Relaxed surfaces of Ni2MnGa (I4/mmm)

Miller indices refer to the conventional cell with roughly a = 3.9 Å, c = 6.4 Å. A slab's termination, or an adsorbate's site, needn't be the most stable one. Unless it was free, the lattice is the bulk crystal's, which may come from another functional.

A (112) slab (5 Ga, 5 Mn and 10 Ni atoms, net moment 23.6 μB), relaxed in r2SCAN:
20
Lattice="4.204 0 0 0 5.4871 0 0 0 22.5952" pbc="T T F"
Mn 0.228 0 7.032
Ga 0.219 2.744 7.05
Ni 2.32 1.443 7.264
Ni 2.32 4.044 7.264
Ga 2.433 0 9.204
Ni 0.314 1.372 9.195
Ni 0.314 4.115 9.195
Mn 2.438 2.744 9.277
Mn 0.623 0 11.298
Ni 2.725 1.351 11.298
Ga 0.623 2.744 11.298
Ni 2.725 4.136 11.298
Mn 3.012 2.744 13.319
Ga 3.018 0 13.391
Ni 0.932 1.372 13.4
Ni 0.932 4.115 13.4
Ni 3.13 1.443 15.331
Ni 3.13 4.044 15.331
Ga 1.028 2.744 15.546
Mn 1.018 0 15.563

A (112) slab with O added as an adsorbate (10 Ga, 10 Mn, 20 Ni and 1 O atoms, net moment 46.4 μB), relaxed in r2SCAN with the first 24 atoms held:
41
Lattice="4.204 5.4871 0 -4.204 5.4871 0 0 0 22.5952" pbc="T T F"
Ga 0.219 2.744 5.8
Mn -3.976 5.487 5.782
Mn 0.228 5.487 5.782
Ga 0.219 8.231 5.8
Ni -1.884 4.044 6.014
Ni 2.32 4.044 6.014
Ni -1.884 6.93 6.014
Ni 2.32 6.93 6.014
Ni 0.314 1.372 7.945
Ni 0.314 4.115 7.945
Ni 0.314 6.859 7.945
Ni 0.314 9.602 7.945
Mn -1.766 2.744 8.027
Ga -1.772 5.487 7.954
Ga 2.433 5.487 7.954
Mn -1.766 8.231 8.027
Ga 0.623 2.744 10.048
Ni -1.479 4.136 10.048
Ni 2.725 4.136 10.048
Mn -3.581 5.487 10.048
Mn 0.623 5.487 10.048
Ni -1.479 6.838 10.048
Ni 2.725 6.838 10.048
Ga 0.623 8.231 10.048
Mn -1.191 2.721 12.079
Ga -1.177 5.487 12.125
Ga 3.009 5.487 12.111
Mn -1.191 8.253 12.079
Ni 0.955 1.341 12.167
Ni 0.915 4.134 12.163
Ni 0.915 6.84 12.163
Ni 0.955 9.634 12.167
Ni 3.153 4.151 14.075
Ni 3.153 6.823 14.074
Ga 1.049 2.744 14.249
Ni -1.055 3.848 14.154
Ni -1.055 7.127 14.154
Ga 1.049 8.23 14.249
Mn -3.029 5.487 14.477
Mn 0.908 5.487 14.454
O -1.049 5.487 15.1

A (112) slab (10 Ga, 10 Mn and 20 Ni atoms, net moment 46.9 μB), relaxed in r2SCAN with the first 24 atoms held:
40
Lattice="4.204 5.4871 0 -4.204 5.4871 0 0 0 22.5952" pbc="T T F"
Ga 0.219 2.744 5.8
Mn -3.976 5.487 5.782
Mn 0.228 5.487 5.782
Ga 0.219 8.231 5.8
Ni -1.884 4.044 6.014
Ni 2.32 4.044 6.014
Ni -1.884 6.93 6.014
Ni 2.32 6.93 6.014
Ni 0.314 1.372 7.945
Ni 0.314 4.115 7.945
Ni 0.314 6.859 7.945
Ni 0.314 9.602 7.945
Mn -1.766 2.744 8.027
Ga -1.772 5.487 7.954
Ga 2.433 5.487 7.954
Mn -1.766 8.231 8.027
Ga 0.623 2.744 10.048
Ni -1.479 4.136 10.048
Ni 2.725 4.136 10.048
Mn -3.581 5.487 10.048
Mn 0.623 5.487 10.048
Ni -1.479 6.838 10.048
Ni 2.725 6.838 10.048
Ga 0.623 8.231 10.048
Mn -1.184 2.742 12.07
Ga -1.176 5.487 12.144
Ga 3.029 5.487 12.147
Mn -1.184 8.232 12.07
Ni 0.942 1.373 12.152
Ni 0.942 4.114 12.151
Ni 0.942 6.86 12.151
Ni 0.942 9.601 12.152
Ni -1.051 1.446 14.086
Ni -1.051 4.042 14.081
Ni -1.051 6.931 14.082
Ni -1.051 9.528 14.086
Ga 1.052 2.744 14.305
Mn -3.161 5.487 14.316
Mn 1.04 5.487 14.316
Ga 1.051 8.231 14.305
